Relaxed crystal structures

(VO)2(SeO3)3 (P21/c), relaxed in r2SCAN:
{"group": "P2_1/c", "cell": {"a": 15.101, "b": 6.348, "c": 9.246, "beta": 93.2}, "sites": [["V", "4e", 0.0867, 0.0176, 0.3583], ["V", "4e", 0.3406, 0.5516, 0.6494], ["Se", "4e", 0.1167, 0.5093, 0.2857], ["Se", "4e", 0.2995, 0.1356, 0.4634], ["Se", "4e", 0.447, 0.645, 0.3646], ["O", "4e", 0.0394, 0.5103, 0.1387], ["O", "4e", 0.0755, 0.1841, 0.8905], ["O", "4e", 0.0847, 0.7173, 0.3859], ["O", "4e", 0.109, 0.0274, 0.1962], ["O", "4e", 0.1955, 0.0256, 0.4661], ["O", "4e", 0.2742, 0.1078, 0.0057], ["O", "4e", 0.2739, 0.7224, 0.7031], ["O", "4e", 0.3113, 0.1767, 0.283], ["O", "4e", 0.385, 0.727, 0.5065], ["O", "4e", 0.4387, 0.6121, 0.7766], ["O", "4e", 0.449, 0.1678, 0.0663]]}

KVO2(SeO3) (P21), relaxed in r2SCAN:
{"group": "P2_1", "cell": {"a": 6.712, "b": 6.306, "c": 7.274, "beta": 109.92}, "sites": [["K", "2a", 0.7518, 0.7, 0.4397], ["V", "2a", 0.7771, 0.2425, 0.7711], ["Se", "2a", 0.2663, 0.2515, 0.0957], ["O", "2a", 0.097, 0.2507, 0.8613], ["O", "2a", 0.5962, 0.2296, 0.8728], ["O", "2a", 0.6632, 0.2498, 0.5338], ["O", "2a", 0.829, 0.5478, 0.8045], ["O", "2a", 0.8398, 0.9371, 0.7924]]}

KBaVO3(SeO3) (Pbcm), relaxed in r2SCAN:
{"group": "Pbcm", "cell": {"a": 4.867, "b": 25.666, "c": 5.598}, "sites": [["K", "4d", 0.6355, 0.1857, 0.75], ["Ba", "4d", 0.7407, 0.0513, 0.25], ["V", "4d", 0.108, 0.2118, 0.25], ["Se", "4d", 0.1793, 0.0855, 0.75], ["O", "4d", 0.8303, 0.0882, 0.75], ["O", "8e", 0.2455, 0.0457, 0.5146], ["O", "4d", 0.4439, 0.2095, 0.25], ["O", "4d", -0.0205, 0.1529, 0.25], ["O", "4c", 0.9925, 0.25, 0]]}

K2VSeO5F (P21/c), relaxed in r2SCAN:
{"group": "P2_1/c", "cell": {"a": 4.947, "b": 26.372, "c": 5.445, "beta": 89.14}, "sites": [["K", "4e", 0.6667, 0.1841, 0.5766], ["K", "4e", 0.7398, 0.0484, 0.223], ["V", "4e", 0.1811, 0.2163, 0.111], ["Se", "4e", 0.1772, 0.0887, 0.7501], ["O", "4e", 0.8472, 0.0911, 0.7175], ["O", "4e", 0.2392, 0.0491, 0.9729], ["F", "4e", 0.255, 0.0443, 0.4926], ["O", "4e", 0.5122, 0.2149, 0.1083], ["O", "4e", 1.0674, 0.1625, 0.2213], ["O", "4e", 1.0767, 0.2306, 0.8019]]}

RbKVSeO5F (P21/c), relaxed in r2SCAN:
{"group": "P2_1/c", "cell": {"a": 4.945, "b": 27.697, "c": 5.464, "beta": 89.64}, "sites": [["Rb", "4e", 0.6641, 0.1792, 0.4872], ["K", "4e", 0.737, 0.042, 0.2262], ["V", "4e", 0.1959, 0.2184, 0.01], ["Se", "4e", 0.1752, 0.0874, 0.754], ["O", "4e", 0.8481, 0.0876, 0.7022], ["O", "4e", 0.2311, 0.0504, 0.9817], ["F", "4e", 0.2698, 0.0438, 0.5034], ["O", "4e", 0.5263, 0.2178, 0.0066], ["O", "4e", 0.09, 0.1662, 0.1162], ["O", "4e", 0.0914, 0.2314, 0.7012]]}
